Relaxed crystal structures

Li3Ni3ReO8 (R-3m), relaxed in r2SCAN+U:
{"group": "R-3m", "cell": {"a": 5.907, "c": 14.779}, "sites": [["Li", "9d", 0.5, 0, 0.5], ["Ni", "9e", 0.5, 0, 0], ["Re", "3b", 0, 0, 0.5], ["O", "6c", 0, 0, 0.2624], ["O", "18h", 0.1498, 0.8502, 0.5741]]}

Li3Ni3MnO8 (C2/m), relaxed in r2SCAN+U:
{"group": "C2/m", "cell": {"a": 10.155, "b": 5.569, "c": 5.789, "beta": 124.39}, "sites": [["Li", "2a", 0, 0, 0], ["Li", "4e", 0.25, 0.25, 0], ["Ni", "2d", 0, 0.5, 0.5], ["Ni", "4f", 0.25, 0.25, 0.5], ["Mn", "2c", 0, 0, 0.5], ["O", "4i", 0.2267, 0, 0.705], ["O", "4i", 0.2485, 0, 0.2808], ["O", "8j", 0.0026, 0.2481, 0.7231]]}

Na3Ni3MnO8 (C2/m), relaxed in r2SCAN+U:
{"group": "C2/m", "cell": {"a": 10.372, "b": 5.63, "c": 6.281, "beta": 121.48}, "sites": [["Na", "2a", 0, 0, 0], ["Na", "4e", 0.25, 0.25, 0], ["Ni", "2d", 0, 0.5, 0.5], ["Ni", "4f", 0.25, 0.25, 0.5], ["Mn", "2c", 0, 0, 0.5], ["O", "4i", 0.2176, 0, 0.6784], ["O", "4i", 0.2594, 0, 0.3097], ["O", "8j", 0.9918, 0.2499, 0.6954]]}

Na3Ni3MnO8 (C2/m), relaxed in r2SCAN+U:
{"group": "C2/m", "cell": {"a": 10.243, "b": 5.729, "c": 6.284, "beta": 121.81}, "sites": [["Na", "2b", 0, 0.5, 0], ["Na", "4e", 0.25, 0.25, 0], ["Ni", "2d", 0, 0.5, 0.5], ["Ni", "4f", 0.25, 0.25, 0.5], ["Mn", "2c", 0, 0, 0.5], ["O", "4i", 0.2215, 0, 0.6908], ["O", "4i", 0.2842, 0, 0.322], ["O", "8j", 0.992, 0.2536, 0.693]]}

Na3Ni3SnO8 (C2/m), relaxed in r2SCAN+U:
{"group": "C2/m", "cell": {"a": 10.643, "b": 5.773, "c": 6.357, "beta": 121.72}, "sites": [["Na", "2a", 0, 0, 0], ["Na", "4e", 0.25, 0.25, 0], ["Ni", "2d", 0, 0.5, 0.5], ["Ni", "4f", 0.25, 0.25, 0.5], ["Sn", "2c", 0, 0, 0.5], ["O", "4i", 0.2316, 0, 0.685], ["O", "4i", 0.2589, 0, 0.3107], ["O", "8j", 0.991, 0.264, 0.7028]]}

K3Ni3MnO8 (C2/m), relaxed in r2SCAN+U:
{"group": "C2/m", "cell": {"a": 10.557, "b": 5.723, "c": 6.887, "beta": 118.57}, "sites": [["K", "2a", 0, 0, 0], ["K", "4e", 0.25, 0.25, 0], ["Ni", "2d", 0, 0.5, 0.5], ["Ni", "4f", 0.25, 0.25, 0.5], ["Mn", "2c", 0, 0, 0.5], ["O", "4i", 0.2096, 0, 0.6553], ["O", "4i", 0.2691, 0, 0.3377], ["O", "8j", 0.983, 0.2508, 0.6703]]}

Rb3Ni3PtO8 (C2/m), relaxed in r2SCAN+U:
{"group": "C2/m", "cell": {"a": 10.888, "b": 5.978, "c": 7.096, "beta": 118.36}, "sites": [["Rb", "2a", 0, 0, 0], ["Rb", "4e", 0.25, 0.25, 0], ["Ni", "2d", 0, 0.5, 0.5], ["Ni", "4f", 0.25, 0.25, 0.5], ["Pt", "2c", 0, 0, 0.5], ["O", "4i", 0.2093, 0, 0.6508], ["O", "4i", 0.2696, 0, 0.3458], ["O", "8j", 0.9743, 0.2637, 0.6591]]}

Rb3Ni3PtO8 (R-3c), relaxed in r2SCAN+U:
{"group": "R-3c", "cell": {"a": 6.053, "c": 38.382}, "sites": [["Rb", "18e", 0.3794, 0, 0.25], ["Ni", "18d", 0.5, 0, 0], ["Pt", "6b", 0, 0, 0], ["O", "12c", 0, 0, 0.1439], ["O", "36f", 0.0055, 0.4641, 0.1398]]}

Na3Ni3PtO8 (C2/m), relaxed in r2SCAN+U:
{"group": "C2/m", "cell": {"a": 10.568, "b": 5.809, "c": 6.261, "beta": 122.32}, "sites": [["Na", "2a", 0, 0, 0], ["Na", "4e", 0.25, 0.25, 0], ["Ni", "2d", 0, 0.5, 0.5], ["Ni", "4f", 0.25, 0.25, 0.5], ["Pt", "2c", 0, 0, 0.5], ["O", "4i", 0.2222, 0, 0.6876], ["O", "4i", 0.2567, 0, 0.3084], ["O", "8j", 0.9859, 0.2631, 0.6948]]}

Na3Ni3PtO8 (R-3), relaxed in r2SCAN+U:
{"group": "R-3", "cell": {"a": 5.947, "c": 15.965}, "sites": [["Na", "9e", 0.5, 0, 0], ["Ni", "9d", 0.5, 0, 0.5], ["Pt", "3b", 0, 0, 0.5], ["O", "6c", 0, 0, 0.2251], ["O", "18f", 0.6704, 0.8145, 0.5654]]}

Na3Ni3PtO8 (P-1), relaxed in r2SCAN+U:
{"group": "P-1", "cell": {"a": 6, "b": 5.895, "c": 6.276, "alpha": 90.12, "beta": 117.49, "gamma": 59.96}, "sites": [["Na", "1c", 0, 0.5, 0], ["Na", "1d", 0.5, 0, 0], ["Na", "1e", 0.5, 0.5, 0], ["Ni", "1g", 0, 0.5, 0.5], ["Ni", "1f", 0.5, 0, 0.5], ["Ni", "1h", 0.5, 0.5, 0.5], ["Pt", "1b", 0, 0, 0.5], ["O", "2i", 0.4578, 0.783, 0.6935], ["O", "2i", 0.5678, 0.7313, 0.3226], ["O", "2i", 0.9748, 0.2783, 0.6919], ["O", "2i", 0.9869, 0.7421, 0.6976]]}
